Relaxed structures: P63mc CdBr2(0001) [4H polytype] on P63/mmc YSF(0001)

2 cells of CdBr2(0001) on 2 of YSF(0001), with [11-20] along [1-210]; the film is strained by +0.9% and +0.9% in the plane and −0.5% along its normal. The learned potential PET-MAD placed the film on the substrate, for up to three pairs of terminations. DFT then relaxed up to 6 Å on each side of the interface, with the rest of the substrate held and the rest of the film rigid, and the same atoms of each slab alone.

The interface (16 Br, 8 Cd, 12 F, 12 S and 12 Y atoms), relaxed in r2SCAN+rVV10:
60
Lattice="2.0133 3.4872 0 -6.04 3.4872 0 0 0 64" pbc="T T F"
F -0.243 0.143 7.348
F -4.237 2.468 7.276
Y -4.265 4.778 7.651
S 0.027 4.632 10.219
S -4.038 4.656 10.16
Y -1.958 3.451 11.593
Y 1.96 3.517 11.677
S -4.027 2.325 13.079
S 0 2.325 13.079
F 0 0 15.813
F -2.013 1.162 15.813
Y -4.027 2.325 15.813
Y 0 2.325 15.813
F -2.013 3.487 15.813
F -4.027 4.65 15.813
S -4.027 2.325 18.548
S 0 2.325 18.548
Y 0 0 19.991
Y -2.013 3.487 19.991
S -2.013 1.162 21.433
S -4.027 4.65 21.433
F 0 0 24.168
Y -2.013 1.162 24.168
F -4.027 2.325 24.168
F 0 2.325 24.168
F -2.013 3.487 24.168
Y -4.027 4.65 24.168
S 0.094 4.587 26.859
S -4.091 4.679 26.953
Y -1.992 3.466 28.14
Y -4.025 6.965 28.538
S -0.116 2.383 29.84
S -1.89 5.731 29.806
Y -1.95 3.432 31.801
F -0.384 4.853 32.383
F -3.509 4.333 32.648
Br -1.405 3.114 34.913
Br -3.509 6.654 34.873
Cd -3.504 4.326 36.341
Cd 0.605 4.277 36.506
Br -1.463 5.471 37.907
Br 0.578 1.968 38.025
Br -1.445 3.131 41.099
Br -3.458 6.619 41.099
Cd 0.568 1.969 42.653
Cd -1.445 5.456 42.653
Br -3.459 4.294 44.208
Br 0.568 4.294 44.208
Br -1.45 3.128 47.373
Br -3.464 6.616 47.373
Cd -3.464 4.291 48.927
Cd 0.563 4.291 48.927
Br 0.563 1.966 50.482
Br -1.45 5.453 50.482
Br -1.452 3.128 53.617
Br -3.466 6.615 53.617
Cd 0.56 1.966 55.16
Cd -1.453 5.453 55.16
Br -3.466 4.29 56.703
Br 0.561 4.29 56.703

The strained slab of P63mc CdBr2(0001) [4H polytype] alone (16 Br and 8 Cd atoms), relaxed in r2SCAN+rVV10:
24
Lattice="2.0133 3.4872 0 -6.04 3.4872 0 0 0 35.84" pbc="T T F"
Br -1.451 3.104 6.998
Br -3.466 6.591 6.998
Cd -3.465 4.27 8.544
Cd 0.561 4.268 8.547
Br 0.561 1.943 10.091
Br -1.454 5.434 10.086
Br -1.458 3.125 13.239
Br -3.472 6.612 13.239
Cd 0.555 1.963 14.793
Cd -1.458 5.45 14.793
Br -3.472 4.288 16.348
Br 0.555 4.288 16.348
Br -1.463 3.122 19.513
Br -3.477 6.609 19.513
Cd -3.477 4.285 21.066
Cd 0.55 4.285 21.066
Br 0.55 1.96 22.622
Br -1.463 5.447 22.622
Br -1.466 3.121 25.757
Br -3.479 6.609 25.757
Cd 0.547 1.959 27.3
Cd -1.466 5.446 27.3
Br -3.479 4.283 28.842
Br 0.548 4.283 28.842
